Relaxed crystal structures

NiPt2Sb3 (P63/mmc), relaxed in r2SCAN:
{"group": "P6_3/mmc", "cell": {"a": 4.108, "c": 16.113}, "sites": [["Ni", "2a", 0, 0, 0], ["Pt", "4e", 0, 0, 0.1623], ["Sb", "4f", "1/3", "2/3", 0.0758], ["Sb", "2d", "1/3", "2/3", 0.75]]}

NiPt2Bi3 (P63/mmc), relaxed in r2SCAN:
{"group": "P6_3/mmc", "cell": {"a": 4.315, "c": 16.207}, "sites": [["Ni", "2a", 0, 0, 0], ["Pt", "4e", 0, 0, 0.1622], ["Bi", "4f", "1/3", "2/3", 0.077], ["Bi", "2d", "1/3", "2/3", 0.75]]}

NiPt2Sn3 (P63/mmc), relaxed in r2SCAN:
{"group": "P6_3/mmc", "cell": {"a": 4.078, "c": 15.972}, "sites": [["Ni", "2a", 0, 0, 0], ["Pt", "4e", 0, 0, 0.1623], ["Sn", "4f", "1/3", "2/3", 0.0749], ["Sn", "2d", "1/3", "2/3", 0.75]]}

NiPt2SnSb2 (P63/mmc), relaxed in r2SCAN:
{"group": "P6_3/mmc", "cell": {"a": 4.087, "c": 16.083}, "sites": [["Ni", "2a", 0, 0, 0], ["Pt", "4e", 0, 0, 0.1627], ["Sb", "4f", "1/3", "2/3", 0.0762], ["Sn", "2d", "1/3", "2/3", 0.75]]}

NiPt2PbSb2 (P63/mmc), relaxed in r2SCAN:
{"group": "P6_3/mmc", "cell": {"a": 4.139, "c": 16.231}, "sites": [["Ni", "2a", 0, 0, 0], ["Pt", "4e", 0, 0, 0.1591], ["Sb", "4f", "1/3", "2/3", 0.0753], ["Pb", "2d", "1/3", "2/3", 0.75]]}

NiPt2InSb2 (P63/mmc), relaxed in r2SCAN:
{"group": "P6_3/mmc", "cell": {"a": 4.085, "c": 16.038}, "sites": [["Ni", "2a", 0, 0, 0], ["Pt", "4e", 0, 0, 0.1613], ["Sb", "4f", "1/3", "2/3", 0.0771], ["In", "2d", "1/3", "2/3", 0.75]]}

PtIn (P63/mmc), relaxed in r2SCAN:
{"group": "P6_3/mmc", "cell": {"a": 4.104, "c": 5.576}, "sites": [["Pt", "2a", 0, 0, 0], ["In", "2c", "1/3", "2/3", 0.25]]}

NiPt2GaSb2 (P63/mmc), relaxed in r2SCAN:
{"group": "P6_3/mmc", "cell": {"a": 3.981, "c": 15.944}, "sites": [["Ni", "2a", 0, 0, 0], ["Pt", "4e", 0, 0, 0.1663], ["Sb", "4f", "1/3", "2/3", 0.0779], ["Ga", "2d", "1/3", "2/3", 0.75]]}

NiPt2InTe2 (P63/mmc), relaxed in r2SCAN:
{"group": "P6_3/mmc", "cell": {"a": 4.133, "c": 16.249}, "sites": [["Ni", "2a", 0, 0, 0], ["Pt", "4e", 0, 0, 0.1643], ["Te", "4f", "1/3", "2/3", 0.0798], ["In", "2d", "1/3", "2/3", 0.75]]}

Ni3Pt6InSn2Sb6 (Cmcm), relaxed in r2SCAN:
{"group": "Cmcm", "cell": {"a": 12.256, "b": 7.075, "c": 16.068}, "sites": [["Ni", "4a", 0, 0, 0], ["Ni", "8e", 0.3316, 0, 0], ["Pt", "8f", 0, 0.0029, 0.1621], ["Pt", "16h", 0.3318, -0.0014, 0.1621], ["Sb", "8f", 0, 0.3359, 0.0762], ["Sb", "16h", 0.3346, 0.3321, 0.0764], ["In", "4c", 0, 0.6665, 0.25], ["Sn", "8g", 0.3334, 0.6667, 0.25]]}

Ni3Pt6InSn2Sb6 (P-62m), relaxed in r2SCAN:
{"group": "P-62m", "cell": {"a": 7.076, "c": 16.069}, "sites": [["Sn", "1a", 0, 0, 0], ["In", "2c", "1/3", "2/3", 0], ["Pt", "6i", 0.33, 0, 0.0881], ["Sb", "6i", 0.664, 0, 0.1728], ["Ni", "6i", 0.3318, 0, 0.25], ["Sb", "2e", 0, 0, 0.3256], ["Sb", "4h", "1/3", "2/3", 0.3254], ["Pt", "6i", 0.3332, 0, 0.4122], ["Sn", "3g", 0.6666, 0, 0.5]]}

Ni3Pt6InSn2Sb6 (Cmcm), relaxed in r2SCAN:
{"group": "Cmcm", "cell": {"a": 12.629, "b": 7.292, "c": 16.143}, "sites": [["Ni", "4c", 0, 0.3305, 0.25], ["Ni", "8g", 0.332, 0.3345, 0.25], ["Pt", "8f", 0, 0.0013, 0.1579], ["Pt", "16h", 0.3328, -0.001, 0.1579], ["Sb", "8f", 0, 0.336, 0.0827], ["Sb", "16h", 0.3347, 0.3317, 0.0831], ["In", "4c", 0, 0.6666, 0.25], ["Sn", "8g", 0.3333, 0.6664, 0.25]]}
